Relaxed structures: amorphous Si95Ca5 oxide

A learned potential made each cell by melting and quenching, and DFT then relaxed it at 0 K.

A cell of the glass, with its volume free (CaO67Si33), relaxed in r2SCAN+rVV10:
101
Lattice="11.1997 0 0 0 11.1997 0 0 0 11.1997" pbc="T T T"
Si 9.315 0.249 0.132
O 3.643 5.427 0.11
O 9.752 4.435 0.154
Si 2.991 6.907 0.311
Si 5.025 9.22 0.266
O 5.174 1.544 0.559
O 6.146 5.114 0.716
Si 9.187 3.038 0.793
O 8.611 6.737 0.766
O 7.573 2.982 0.893
O 4.191 10.386 1.02
O 5.984 8.561 1.398
Si 1.639 1.823 1.567
O 9.201 0.085 1.728
Si 4.467 0.634 1.676
Si 6.786 4.079 1.822
O 2.499 7.071 1.826
O 3.05 1.26 2.078
O 1.51 3.356 2.087
O 0.51 0.881 2.24
O 9.775 2.596 2.276
Si 8.509 6.403 2.356
O 8.082 4.847 2.525
Si 10.145 1.044 2.628
Si 5.844 7.834 2.845
O 5.731 3.587 2.869
O 5.373 0.538 3.017
O 9.94 6.761 2.991
O 4.603 6.806 3.08
O 7.296 7.17 3.098
Si 2.843 6.771 3.483
Si 1.676 3.888 3.596
O 2.769 5.087 3.708
O 1.261 7.323 3.848
O 5.734 8.949 4.01
O 9.871 0.476 4.11
O 0.226 4.292 4.171
Si 10.895 7.354 4.164
O 10.351 8.877 4.433
Si 4.893 0.43 4.546
O 2.164 2.642 4.526
Ca 5.121 4.516 4.644
O 3.486 10.766 4.583
Si 10.431 10.399 4.966
O 3.326 7.155 5.129
O 0.792 10.757 5.125
O 4.547 1.905 5.185
O 10.606 6.356 5.45
Si 6.045 9.291 5.544
O 5.999 10.928 5.518
Si 10.855 4.774 5.601
Si 2.28 10.678 5.687
Si 3.059 2.182 5.783
O 6.78 3.562 5.849
O 9.463 3.97 5.909
O 7.442 8.658 6.065
Si 8.189 3.087 6.197
O 9.515 10.492 6.292
O 2.492 0.866 6.534
Si 3.445 8.056 6.46
O 4.938 8.692 6.547
O 2.404 9.311 6.511
O 3.135 3.422 6.818
O 0.652 4.313 6.787
O 8.512 1.698 6.891
O 7.157 6.185 7.241
Si 7.855 7.709 7.291
O 9.448 7.656 7.44
Si 8.895 0.204 7.453
Si 1.849 3.836 7.761
O 3.248 7.261 7.856
O 0.695 6.856 7.959
O 7.602 10.673 8.129
O 10.076 0.37 8.538
O 1.387 2.574 8.643
Si 10.6 7.585 8.567
O 2.352 4.993 8.732
Si 2.081 6.587 8.747
O 7.266 7.919 8.837
O 11.062 9.099 8.831
Si 6.879 6.306 8.885
O 1.39 0.016 9.247
O 6.156 1.168 9.366
Si 11.109 10.599 9.35
O 5.442 5.96 9.473
O 3.583 1.39 9.597
Si 6.83 10.901 9.564
Si 1.978 1.464 9.663
O 7.973 5.423 9.695
O 10.175 6.751 9.889
O 5.047 3.506 10.059
O 5.734 9.851 10.137
Si 4.99 1.913 10.199
O 1.894 7.031 10.295
Si 5.068 4.975 10.725
Si 9.155 5.832 10.741
O 7.966 10.906 10.691
O 10.602 10.591 10.877
O 9.593 1.821 10.986
O 4.03 8.055 11.027
O 1.519 1.841 11.164

A cell of the glass, with its volume free (CaO67Si33), relaxed in r2SCAN+rVV10:
101
Lattice="11.2875 0 0 0 11.2875 0 0 0 11.2875" pbc="T T T"
O 4.508 3.583 0.235
Si 2.043 0.37 0.409
Si 2.596 8.837 0.464
Si 5.997 3.897 0.674
O 3.028 1.561 0.785
O 6.883 2.593 1.036
O 1.547 4.633 0.951
Si 10.893 8.602 0.964
O 10.417 7.088 1.242
O 1.192 8.538 1.199
Si 8.987 6.374 1.474
O 3.732 8.846 1.588
Si 9.381 11.137 1.604
O 1.298 11.268 1.779
O 5.888 4.955 1.928
O 9.968 9.62 1.869
O 9.091 4.849 2.02
O 7.904 0.329 2.064
Si 2.295 4.877 2.3
O 3.357 6.186 2.275
Si 7.205 1.766 2.386
O 10.287 0.852 2.478
O 8.223 7.238 2.636
Si 0.544 0.805 2.941
O 3.564 3.91 2.879
Si 4.563 5.217 2.855
O 5.817 1.399 3.09
O 0.95 2.354 3.059
Si 3.65 9.241 3.132
O 3.95 10.835 3.334
O 7.996 2.801 3.358
Si 8.802 4.192 3.498
O 1.249 4.907 3.581
O 4.832 8.402 3.836
O 2.2 9.008 3.822
Si 0.509 3.556 4.049
Si 5.135 0.35 4.079
O 10.215 3.821 4.17
O 5.028 5.725 4.312
Si 8.229 6.969 4.255
O 0.788 11.283 4.311
O 8.027 5.339 4.389
O 6.208 10.509 4.621
O 9.695 7.234 4.94
O 7.13 7.97 4.946
Si 1.427 9.93 4.916
Si 5.825 8.961 4.979
O 4.53 1.239 5.291
O 0.967 3.019 5.51
O 0.22 9.068 5.521
Si 4.673 5.363 5.838
O 5.065 3.808 5.979
Si 10.679 7.826 6.093
O 2.495 10.346 6.057
O 3.087 5.681 6.185
Si 5.275 2.256 6.308
O 4.859 9.092 6.318
O 6.844 1.75 6.372
O 0.526 6.733 6.636
O 5.633 6.274 6.774
Si 0.496 3.061 7.024
O 8.309 10.778 7.014
Si 3.577 9.756 7.089
O 10.183 3.334 7.233
Si 1.791 5.828 7.157
O 9.68 8.41 7.248
Si 7.535 0.838 7.543
O 7.024 8.47 7.614
O 1.188 4.397 7.655
O 0.912 1.704 7.826
O 4.636 2.062 7.767
Si 8.41 9.306 7.755
O 2.823 8.599 7.942
Si 6.199 7.132 8.026
O 3.952 10.853 8.194
O 8.407 1.879 8.442
O 6.401 0.262 8.537
O 2.373 6.251 8.646
Si 4.878 0.775 8.716
Si 9.449 3.076 8.667
O 7.295 6.284 8.833
O 4.907 7.398 8.979
O 10.649 11.189 8.951
Si 3.299 7.54 9.057
Si 0.249 1.236 9.242
O 8.605 9.613 9.334
O 8.961 4.435 9.382
O 10.645 2.562 9.666
O 2.619 3.001 9.797
Si 7.835 5.406 10.049
Si 9.859 10.305 10.068
O 4.641 1.256 10.209
Ca 1.249 4.549 10.163
O 1.032 0.886 10.568
O 6.658 4.518 10.639
O 2.89 7.772 10.585
O 10.737 9.095 10.702
Si 3.651 2.418 10.828
O 2.641 10.299 11.064
O 9.426 0.016 11.273
O 8.367 6.34 11.259
